Relaxed crystal structures

CsGaSe2 (C2/c), relaxed in HSE06:
{"group": "C2/c", "cell": {"a": 7.943, "b": 12.703, "c": 6.214, "beta": 113.21}, "sites": [["Cs", "4e", 0, 0.3598, 0.25], ["Ga", "4e", 0, -0.0034, 0.25], ["Se", "8f", 0.1808, 0.1027, 0.097]]}

K2Li3GaSe4 (Ibam), relaxed in HSE06:
{"group": "Ibam", "cell": {"a": 5.925, "b": 11.799, "c": 13.856}, "sites": [["K", "8j", 0.2497, 0.3804, 0], ["Ga", "4a", 0, 0, 0.25], ["Li", "4b", 0.5, 0, 0.25], ["Li", "8g", 0, 0.2568, 0.25], ["Se", "16k", 0.2322, 0.1195, 0.1474]]}

K2Li2CuGaSe4 (Ibam), relaxed in HSE06:
{"group": "Ibam", "cell": {"a": 5.85, "b": 11.722, "c": 13.856}, "sites": [["K", "8j", 0.2434, 0.3819, 0], ["Ga", "4a", 0, 0, 0.25], ["Cu", "4b", 0.5, 0, 0.25], ["Li", "8g", 0, 0.2598, 0.25], ["Se", "16k", 0.2339, 0.1197, 0.1463]]}

KGaSe2 (I4/mcm), relaxed in HSE06:
{"group": "I4/mcm", "cell": {"a": 8.114, "c": 6.528}, "sites": [["K", "4a", 0, 0, 0.25], ["Ga", "4b", 0, 0.5, 0.25], ["Se", "8h", 0.1581, 0.6581, 0]]}

K2GaAlSe4 (I-42m), relaxed in HSE06:
{"group": "I-42m", "cell": {"a": 8.118, "c": 6.487}, "sites": [["K", "4c", 0, 0.5, 0], ["Ga", "2a", 0, 0, 0], ["Al", "2b", 0, 0, 0.5], ["Se", "8i", 0.1575, 0.1575, 0.2522]]}

KTlGaAlSe4 (I222), relaxed in HSE06:
{"group": "I222", "cell": {"a": 8.096, "b": 8.124, "c": 6.51}, "sites": [["Ga", "2a", 0, 0, 0], ["Al", "2c", 0, 0, 0.5], ["K", "2b", 0.5, 0, 0], ["Tl", "2d", 0, 0.5, 0], ["Se", "8k", 0.1573, 0.1577, 0.2522]]}

KTlGaAlSe4 (P-42c), relaxed in HSE06:
{"group": "P-42c", "cell": {"a": 8.15, "c": 6.463}, "sites": [["Tl", "2a", 0, 0, 0.25], ["K", "2c", 0.5, 0.5, 0.25], ["Ga", "2b", 0.5, 0, 0.25], ["Al", "2d", 0, 0.5, 0.25], ["Se", "8n", 0.6563, 0.1583, 0.5023]]}

Na2GaAlSe4 (I-42m), relaxed in HSE06:
{"group": "I-42m", "cell": {"a": 7.633, "c": 6.364}, "sites": [["Na", "4c", 0, 0.5, 0], ["Ga", "2a", 0, 0, 0], ["Al", "2b", 0, 0, 0.5], ["Se", "8i", 0.169, 0.169, 0.2525]]}

CsGaSe2 (C2/c), relaxed in HSE06:
{"group": "C2/c", "cell": {"a": 11.187, "b": 11.188, "c": 16.982, "beta": 99.49}, "sites": [["Cs", "8f", 0.0374, 0.1871, 0.3985], ["Cs", "8f", 0.2136, 0.4378, 0.104], ["Ga", "8f", 0.1035, 0.1897, 0.6722], ["Ga", "8f", 0.1423, 0.4355, 0.828], ["Se", "4e", 0, 0.4325, 0.25], ["Se", "4e", 0, 0.9424, 0.25], ["Se", "8f", 0.0415, 0.3126, 0.9168], ["Se", "8f", 0.2093, 0.0628, 0.5872], ["Se", "8f", 0.2449, 0.1875, 0.2497]]}

K2GaAlTeSe3 (Cmmm), relaxed in HSE06:
{"group": "Cmmm", "cell": {"a": 11.654, "b": 11.786, "c": 6.609}, "sites": [["K", "8m", 0.25, 0.25, 0.2552], ["Ga", "4k", 0, 0, 0.2614], ["Al", "4l", 0, 0.5, 0.2483], ["Te", "4g", 0.1699, 0, 0], ["Se", "4j", 0, 0.1571, 0.5], ["Se", "4i", 0, 0.3475, 0], ["Se", "4h", 0.347, 0, 0.5]]}

RbGaSe2 (I4/mcm), relaxed in HSE06:
{"group": "I4/mcm", "cell": {"a": 8.372, "c": 6.611}, "sites": [["Rb", "4a", 0, 0, 0.25], ["Ga", "4b", 0, 0.5, 0.25], ["Se", "8h", 0.1522, 0.6522, 0]]}
